Relaxed surfaces of Sc5Sb4S (I4/mmm)

Miller indices refer to the conventional cell with roughly a = 4.1 Å, c = 28.7 Å. A slab's termination, or an adsorbate's site, needn't be the most stable one. Unless it was free, the lattice is the bulk crystal's, which may come from another functional.

A (001) slab with H added as an adsorbate (1 H, 2 S, 8 Sb and 10 Sc atoms), relaxed in RPBE with the first 12 atoms held:
21
Lattice="4.1332 4.1332 0 -4.1332 4.1332 0 0 0 26.5996" pbc="T T F"
Sb 0 0 6.112
Sb 0 4.133 6.112
Sc -2.067 2.067 6.465
Sc 2.067 2.067 6.465
Sc 0 0 9.173
Sc 0 4.133 9.173
Sb -2.067 2.067 9.349
Sb 2.067 2.067 9.349
Sb 0 0 12.158
Sb 0 4.133 12.158
Sc -2.067 2.067 12.411
Sc 2.067 2.067 12.411
S -1.974 2.052 15.008
S 1.974 2.052 15.008
Sc 0 0.089 15.063
Sc 0 4.019 15.063
Sc -1.693 2.047 17.541
Sc 1.693 2.047 17.541
Sb 0 4.49 17.958
Sb 0 7.87 17.956
H 0 2.05 18.671

A (001) slab with H added as an adsorbate (1 H, 2 S, 8 Sb and 10 Sc atoms), relaxed in RPBE with the first 12 atoms held:
21
Lattice="4.1332 4.1332 0 -4.1332 4.1332 0 0 0 26.5996" pbc="T T F"
Sb 0 0 6.112
Sb 0 4.133 6.112
Sc -2.067 2.067 6.465
Sc 2.067 2.067 6.465
Sc 0 0 9.173
Sc 0 4.133 9.173
Sb -2.067 2.067 9.349
Sb 2.067 2.067 9.349
Sb 0 0 12.158
Sb 0 4.133 12.158
Sc -2.067 2.067 12.411
Sc 2.067 2.067 12.411
S -2.034 2.034 14.983
S 2.046 2.087 14.994
Sc -0.107 0.107 15.091
Sc 0.016 4.117 15.063
Sc -2.104 2.104 17.521
Sc -2 6.134 17.506
Sb -0.042 0.042 18.035
Sb 0.038 4.095 18.015
H -1.294 1.294 19.09

A (001) slab with H added as an adsorbate (1 H, 2 S, 8 Sb and 10 Sc atoms), relaxed in RPBE with the first 12 atoms held:
21
Lattice="4.1332 4.1332 0 -4.1332 4.1332 0 0 0 26.5996" pbc="T T F"
Sb 0 0 6.084
Sb 0 4.133 6.084
Sc -2.067 2.067 6.578
Sc 2.067 2.067 6.578
Sc 0 0 9.048
Sc 0 4.133 9.048
S -2.067 2.067 9.095
S 2.067 2.067 9.095
Sc -2.067 2.067 11.689
Sc 2.067 2.067 11.689
Sb 0 0 11.942
Sb 0 4.133 11.942
Sb -2.057 2.073 14.735
Sb 2.057 2.073 14.735
Sc 0 4.153 14.91
Sc 0 8.26 14.916
Sc -1.714 2.079 17.623
Sc 1.714 2.079 17.623
Sb 0 4.521 17.947
Sb 0 7.903 17.951
H 0 2.072 18.679

A (001) slab with H added as an adsorbate (1 H, 2 S, 8 Sb and 10 Sc atoms), relaxed in RPBE with the first 12 atoms held:
21
Lattice="4.1332 4.1332 0 -4.1332 4.1332 0 0 0 26.5996" pbc="T T F"
Sb 0 0 6.112
Sb 0 4.133 6.112
Sc -2.067 2.067 6.465
Sc 2.067 2.067 6.465
Sc 0 0 9.173
Sc 0 4.133 9.173
Sb -2.067 2.067 9.349
Sb 2.067 2.067 9.349
Sb 0 0 12.158
Sb 0 4.133 12.158
Sc -2.067 2.067 12.411
Sc 2.067 2.067 12.411
S -1.889 6.2 14.954
S 1.889 6.2 14.954
Sc 0 0.284 15.129
Sc 0 3.849 15.129
H 0 2.067 16.272
Sc -1.874 2.067 17.463
Sc 1.874 2.067 17.463
Sb 0 4.296 18.09
Sb 0 8.104 18.09

A (001) slab with OH added as an adsorbate (1 H, 1 O, 2 S, 8 Sb and 10 Sc atoms), relaxed in RPBE with the first 12 atoms held:
22
Lattice="4.1332 4.1332 0 -4.1332 4.1332 0 0 0 26.5996" pbc="T T F"
Sb 0 0 6.112
Sb 0 4.133 6.112
Sc -2.067 2.067 6.465
Sc 2.067 2.067 6.465
Sc 0 0 9.173
Sc 0 4.133 9.173
Sb -2.067 2.067 9.349
Sb 2.067 2.067 9.349
Sb 0 0 12.158
Sb 0 4.133 12.158
Sc -2.067 2.067 12.411
Sc 2.067 2.067 12.411
S -1.963 6.2 15
S 2.001 6.2 15.016
Sc -0.104 4.309 15.054
Sc -0.104 8.091 15.054
Sc -2.064 2.067 17.553
Sb 0.021 4.116 17.954
Sb -4.112 4.15 17.954
Sc -2.032 6.2 18.641
O -2.055 6.2 20.495
H 1.746 2.067 21.399

A (001) slab with OH added as an adsorbate (1 H, 1 O, 2 S, 8 Sb and 10 Sc atoms), relaxed in RPBE with the first 12 atoms held:
22
Lattice="4.1332 4.1332 0 -4.1332 4.1332 0 0 0 26.5996" pbc="T T F"
Sb 0 0 6.084
Sb 0 4.133 6.084
Sc -2.067 2.067 6.578
Sc 2.067 2.067 6.578
Sc 0 0 9.048
Sc 0 4.133 9.048
S -2.067 2.067 9.095
S 2.067 2.067 9.095
Sc -2.067 2.067 11.689
Sc 2.067 2.067 11.689
Sb 0 0 11.942
Sb 0 4.133 11.942
Sb -2.067 2.067 14.716
Sb -2.067 6.198 14.764
Sc 0.001 4.132 14.945
Sc 4.131 4.131 14.946
Sc -2.066 2.07 17.63
Sb 0.001 0.004 17.927
Sb 0 4.137 17.926
Sc 2.067 2.075 18.592
O 2.068 2.101 20.451
H 2.091 2.477 21.337

A (001) slab with SSb2Sc3 beyond the crystal's formula (2 S, 6 Sb and 8 Sc atoms), relaxed in r2SCAN:
16
Lattice="4.0883 0 0 0 4.0883 0 0 0 34.9092" pbc="T T F"
Sb 0 0 7.33
Sc 2.044 2.044 7.799
Sc 0 0 10.241
S 2.044 2.044 10.312
Sc 2.044 2.044 12.926
Sb 0 0 13.086
Sb 2.044 2.044 15.931
Sc 0 0 16.034
Sc 2.044 2.044 18.875
Sb 0 0 18.978
Sb 2.044 2.044 21.823
Sc 0 0 21.983
S 0 0 24.597
Sc 2.044 2.044 24.668
Sc 0 0 27.11
Sb 2.044 2.044 27.579

A (001) slab with SSc beyond the crystal's formula (2 S, 4 Sb and 6 Sc atoms), relaxed in r2SCAN:
12
Lattice="4.0883 0 0 0 4.0883 0 0 0 29.254" pbc="T T F"
S 2.044 2.044 7.377
Sc 0 0 7.595
Sc 2.044 2.044 10.032
Sb 0 0 10.327
Sb 2.044 2.044 13.058
Sc 0 0 13.267
Sc 2.044 2.044 15.987
Sb 0 0 16.196
Sb 2.044 2.044 18.927
Sc 0 0 19.221
Sc 2.044 2.044 21.659
S 0 0 21.877
